Relaxed surfaces of YLiSb2 (P4/nmm)

Miller indices refer to the conventional cell with roughly a = 4.3 Å, c = 10.8 Å. A slab's termination, or an adsorbate's site, needn't be the most stable one. Unless it was free, the lattice is the bulk crystal's, which may come from another functional.

A (102) slab (6 Li, 12 Sb and 6 Y atoms), relaxed in RPBE:
24
Lattice="4.2991 0 0 0 13.9134 0 0 0 23.7498" pbc="T T F"
Sb 3.224 12.946 7.398
Li 3.224 6.072 7.579
Sb 3.224 3.388 8.19
Y 3.224 9.826 8.173
Sb 1.075 7.673 8.579
Sb 1.075 12.053 9.209
Y 1.075 1.307 9.255
Li 1.075 4.839 9.289
Li 3.224 3.609 11
Y 3.224 7.198 11.079
Sb 3.224 10.621 11.155
Sb 3.224 0.817 11.59
Sb 1.075 5.127 12.159
Sb 1.075 9.235 12.595
Li 1.075 2.334 12.75
Y 1.075 12.658 12.671
Li 3.224 1.104 14.461
Y 3.224 4.636 14.495
Sb 3.224 7.804 14.541
Sb 3.224 12.184 15.171
Sb 1.075 2.555 15.56
Y 1.075 10.031 15.577
Li 1.075 13.784 16.171
Sb 1.075 6.911 16.352

A (102) slab with O added as an adsorbate (12 Li, 1 O, 24 Sb and 12 Y atoms), relaxed in RPBE with the first 28 atoms held:
49
Lattice="8.5981 0 0 0 13.9134 0 0 0 23.7498" pbc="T T F"
Sb 3.224 12.946 6.148
Sb 7.523 12.946 6.148
Li 3.224 6.072 6.329
Li 7.523 6.072 6.329
Sb 3.224 3.388 6.94
Sb 7.523 3.388 6.94
Y 3.224 9.826 6.923
Y 7.523 9.826 6.923
Sb 1.075 7.673 7.329
Sb 5.374 7.673 7.329
Y 1.075 1.307 8.005
Y 5.374 1.307 8.005
Li 1.075 4.839 8.039
Li 5.374 4.839 8.039
Sb 1.075 12.053 7.959
Sb 5.374 12.053 7.959
Li 3.224 3.609 9.75
Li 7.523 3.609 9.75
Y 3.224 7.198 9.829
Y 7.523 7.198 9.829
Sb 3.224 10.621 9.905
Sb 7.523 10.621 9.905
Sb 3.224 0.817 10.34
Sb 7.523 0.817 10.34
Sb 1.075 5.127 10.909
Sb 5.374 5.127 10.909
Y 1.075 12.658 11.421
Y 5.374 12.658 11.421
Sb 1.069 9.336 11.426
Sb 5.379 9.336 11.426
Li 1.094 2.319 11.488
Li 5.354 2.319 11.488
Li 3.224 1.012 13.247
Li 7.523 1.164 13.183
Y 7.523 4.535 13.159
Y 3.224 4.634 13.202
Sb 7.523 7.661 13.202
Sb 3.224 7.818 13.314
Sb 7.523 12.394 13.649
Sb 3.224 12.084 14
Sb 1.097 2.541 14.327
Sb 5.351 2.541 14.327
Y 0.646 10.043 14.733
Y 5.803 10.043 14.733
Li 1.092 13.738 14.9
Li 5.357 13.738 14.9
Sb 1.09 6.752 14.982
Sb 5.359 6.752 14.982
O 7.523 9.94 15.847

A (102) slab with O added as an adsorbate (12 Li, 1 O, 24 Sb and 12 Y atoms), relaxed in RPBE with the first 28 atoms held:
49
Lattice="8.5981 0 0 0 13.9134 0 0 0 23.7498" pbc="T T F"
Sb 3.224 12.946 6.148
Sb 7.523 12.946 6.148
Li 3.224 6.072 6.329
Li 7.523 6.072 6.329
Sb 3.224 3.388 6.94
Sb 7.523 3.388 6.94
Y 3.224 9.826 6.923
Y 7.523 9.826 6.923
Sb 1.075 7.673 7.329
Sb 5.374 7.673 7.329
Y 1.075 1.307 8.005
Y 5.374 1.307 8.005
Li 1.075 4.839 8.039
Li 5.374 4.839 8.039
Sb 1.075 12.053 7.959
Sb 5.374 12.053 7.959
Li 3.224 3.609 9.75
Li 7.523 3.609 9.75
Y 3.224 7.198 9.829
Y 7.523 7.198 9.829
Sb 3.224 10.621 9.905
Sb 7.523 10.621 9.905
Sb 3.224 0.817 10.34
Sb 7.523 0.817 10.34
Sb 1.075 5.127 10.909
Sb 5.374 5.127 10.909
Y 1.075 12.658 11.421
Y 5.374 12.658 11.421
Sb 1.075 9.217 11.34
Li 5.374 2.29 11.423
Sb 5.374 9.194 11.358
Li 1.075 1.985 11.721
O 1.075 0.473 12.905
Li 2.967 0.817 13.17
Li 7.781 0.817 13.17
Y 3.358 4.605 13.191
Y 7.389 4.605 13.191
Sb 3.197 7.71 13.304
Sb 7.55 7.71 13.304
Sb 3.301 11.951 13.998
Sb 7.446 11.951 13.998
Sb 5.374 2.358 14.174
Y 1.075 9.93 14.34
Y 5.374 9.831 14.398
Li 1.075 13.465 14.491
Li 5.374 13.637 14.929
Sb 5.374 6.684 15.04
Sb 1.075 6.689 15.246
Sb 1.075 3.906 15.282

A (102) slab (12 Li, 24 Sb and 12 Y atoms), relaxed in RPBE with the first 28 atoms held:
48
Lattice="8.5981 0 0 0 13.9134 0 0 0 23.7498" pbc="T T F"
Sb 3.224 12.946 6.148
Sb 7.523 12.946 6.148
Li 3.224 6.072 6.329
Li 7.523 6.072 6.329
Sb 3.224 3.388 6.94
Sb 7.523 3.388 6.94
Y 3.224 9.826 6.923
Y 7.523 9.826 6.923
Sb 1.075 7.673 7.329
Sb 5.374 7.673 7.329
Y 1.075 1.307 8.005
Y 5.374 1.307 8.005
Li 1.075 4.839 8.039
Li 5.374 4.839 8.039
Sb 1.075 12.053 7.959
Sb 5.374 12.053 7.959
Li 3.224 3.609 9.75
Li 7.523 3.609 9.75
Y 3.224 7.198 9.829
Y 7.523 7.198 9.829
Sb 3.224 10.621 9.905
Sb 7.523 10.621 9.905
Sb 3.224 0.817 10.34
Sb 7.523 0.817 10.34
Sb 1.075 5.127 10.909
Sb 5.374 5.127 10.909
Y 1.075 12.658 11.421
Y 5.374 12.658 11.421
Sb 1.077 9.256 11.344
Sb 5.372 9.256 11.344
Li 1.076 2.333 11.502
Li 5.373 2.333 11.502
Li 3.224 1.112 13.2
Li 7.523 1.109 13.204
Y 3.224 4.648 13.236
Y 7.523 4.644 13.235
Sb 3.224 7.818 13.311
Sb 7.523 7.814 13.304
Sb 3.224 12.203 13.927
Sb 7.523 12.199 13.92
Sb 1.075 2.561 14.316
Sb 5.374 2.561 14.316
Y 1.071 10.053 14.328
Y 5.378 10.053 14.328
Li 1.076 13.785 14.913
Li 5.373 13.785 14.913
Sb 1.074 6.948 15.117
Sb 5.375 6.948 15.117
